Relaxed structures: Cmcm SrSn(010) on P42/mnm MgF2(100)

3 cells of SrSn(010) on 5 of MgF2(100), with [001] along [010]; the film is strained by +1.9% and −0.5% in the plane and −0.3% along its normal. The learned potential PET-MAD placed the film on the substrate, for up to three pairs of terminations. DFT then relaxed up to 6 Å on each side of the interface, with the rest of the substrate held and the rest of the film rigid, and the same atoms of each slab alone.

The interface (80 F, 40 Mg, 12 Sn and 12 Sr atoms), relaxed in r2SCAN+rVV10:
144
Lattice="0 4.5863 0 -15.1333 0 0 0 0 43.2" pbc="T T F"
F -12.108 1.638 6.911
F -9.081 1.638 6.911
F -6.054 1.638 6.911
F -3.028 1.638 6.911
F -0.001 1.638 6.911
Mg -13.621 2.237 7.893
Mg -10.594 2.237 7.893
Mg -7.567 2.237 7.893
Mg -4.541 2.237 7.893
Mg -1.514 2.237 7.893
F -12.107 3.308 8.74
F -9.08 3.308 8.74
F -6.054 3.308 8.74
F -3.027 3.308 8.74
F 0 3.308 8.74
F -13.621 0.953 9.353
F -10.594 0.953 9.353
F -7.567 0.953 9.353
F -4.541 0.953 9.353
F -1.514 0.953 9.353
Mg -12.107 0.003 10.231
Mg -9.081 0.003 10.231
Mg -6.054 0.003 10.231
Mg -3.027 0.003 10.231
Mg -0.001 0.003 10.231
F -13.62 3.659 11.119
F -10.594 3.659 11.119
F -7.567 3.659 11.119
F -4.54 3.659 11.119
F -1.514 3.659 11.119
F -12.107 1.375 11.64
F -9.08 1.375 11.64
F -6.053 1.375 11.64
F -3.027 1.375 11.64
F 0 1.375 11.64
Mg -13.62 2.293 12.54
Mg -10.593 2.293 12.54
Mg -7.567 2.293 12.54
Mg -4.54 2.293 12.54
Mg -1.513 2.293 12.54
F -12.107 3.198 13.445
F -9.08 3.198 13.445
F -6.053 3.198 13.445
F -3.027 3.198 13.445
F 0 3.198 13.445
F -13.62 0.905 13.929
F -10.593 0.905 13.929
F -7.567 0.905 13.929
F -4.54 0.905 13.929
F -1.513 0.905 13.929
Mg -12.107 0 14.834
Mg -9.08 0 14.834
Mg -6.053 0 14.834
Mg -3.027 0 14.834
Mg 0 0 14.834
F -13.62 3.682 15.738
F -10.593 3.682 15.738
F -7.567 3.682 15.738
F -4.54 3.682 15.738
F -1.513 3.682 15.738
F -12.107 1.388 16.222
F -9.08 1.388 16.222
F -6.053 1.388 16.222
F -3.027 1.388 16.222
F 0 1.388 16.222
Mg -13.62 2.293 17.127
Mg -10.593 2.293 17.127
Mg -7.567 2.293 17.127
Mg -4.54 2.293 17.127
Mg -1.513 2.293 17.127
F -12.107 3.198 18.032
F -9.08 3.198 18.032
F -6.053 3.198 18.032
F -3.027 3.198 18.032
F 0 3.198 18.032
F -13.62 0.905 18.515
F -10.593 0.905 18.515
F -7.567 0.905 18.515
F -4.54 0.905 18.515
F -1.513 0.905 18.515
Mg -12.107 0 19.42
Mg -9.08 0 19.42
Mg -6.053 0 19.42
Mg -3.027 0 19.42
Mg 0 0 19.42
F -13.612 3.654 20.293
F -10.592 3.655 20.33
F -7.574 3.654 20.294
F -4.532 3.653 20.299
F -1.521 3.653 20.3
F -6.047 1.336 20.882
F -0.006 1.337 20.881
F -12.087 1.36 20.876
F -9.098 1.361 20.877
F -3.026 1.368 20.864
Mg -13.6 2.31 21.722
Mg -7.586 2.31 21.725
Mg -10.592 2.312 21.814
Mg -4.514 2.322 21.753
Mg -1.538 2.322 21.755
F -15.127 3.286 22.496
F -6.058 3.285 22.497
F -12.12 3.291 22.624
F -9.065 3.291 22.633
F -3.026 3.32 22.634
F -13.601 1.041 23.233
F -7.585 1.04 23.238
F -4.516 1.058 23.277
F -1.534 1.058 23.28
F -10.592 1.026 23.351
Mg -15.129 0.003 23.894
Mg -6.052 0.005 23.891
Mg -12.159 4.555 24.157
Mg -9.026 4.555 24.174
Mg -3.027 4.584 24.252
F -13.759 3.696 24.889
F -10.598 3.671 24.93
F -7.416 3.696 24.896
F -4.654 3.679 24.852
F -1.4 3.679 24.852
Sr -5.674 3.204 27.018
Sr -0.44 3.202 27.033
Sr -10.626 3.169 27.262
Sn -3.061 0.949 27.539
Sn -13.128 0.932 27.7
Sn -8.119 0.933 27.692
Sn -3.057 3.237 29.472
Sn -13.149 3.228 29.633
Sn -8.098 3.228 29.627
Sr -5.555 0.937 30.265
Sr -0.56 0.937 30.271
Sr -10.622 0.931 30.37
Sr -13.147 3.235 33.037
Sr -8.102 3.235 33.037
Sr -3.058 3.235 33.037
Sn -10.625 0.945 33.736
Sn -5.581 0.945 33.736
Sn -0.536 0.945 33.736
Sn -10.621 3.239 35.679
Sn -5.577 3.239 35.679
Sn -0.532 3.239 35.679
Sr -13.141 0.943 36.186
Sr -8.097 0.943 36.186
Sr -3.052 0.943 36.186

The strained slab of Cmcm SrSn(010) alone (12 Sn and 12 Sr atoms), relaxed in r2SCAN+rVV10:
24
Lattice="0 4.5863 0 -15.1333 0 0 0 0 22.4" pbc="T T F"
Sr -10.62 3.286 6.632
Sr -5.576 3.286 6.632
Sr -0.531 3.286 6.633
Sn -13.142 0.992 7.174
Sn -8.098 0.993 7.175
Sn -3.053 0.993 7.176
Sn -13.144 3.285 9.119
Sn -8.1 3.285 9.119
Sn -3.055 3.285 9.118
Sr -10.622 0.992 9.825
Sr -5.577 0.992 9.826
Sr -0.533 0.992 9.825
Sr -13.147 3.277 12.564
Sr -8.103 3.277 12.564
Sr -3.058 3.277 12.564
Sn -10.626 0.988 13.262
Sn -5.582 0.988 13.262
Sn -0.537 0.988 13.262
Sn -10.621 3.281 15.206
Sn -5.577 3.281 15.206
Sn -0.533 3.281 15.206
Sr -13.142 0.986 15.712
Sr -8.097 0.986 15.712
Sr -3.053 0.986 15.712
